Relaxed surfaces of TmBiTe3 (R-3m)

Miller indices refer to the conventional cell with roughly a = 4.3 Å, c = 62.8 Å. A slab's termination, or an adsorbate's site, needn't be the most stable one. Unless it was free, the lattice is the bulk crystal's, which may come from another functional.

A (0001) slab (2 Bi, 6 Te and 2 Tm atoms), relaxed in r2SCAN+rVV10:
10
Lattice="4.3441 0 0 -2.1721 3.7621 0 0 0 32.9543" pbc="T T F"
Te 0 0 7.61
Tm 0 2.508 9.13
Te 2.172 1.254 11.065
Bi 0 0 13.17
Te 0 2.508 14.871
Te 2.172 1.254 18.084
Bi 0 0 19.784
Te 0 2.508 21.889
Tm 2.172 1.254 23.824
Te 0 0 25.344
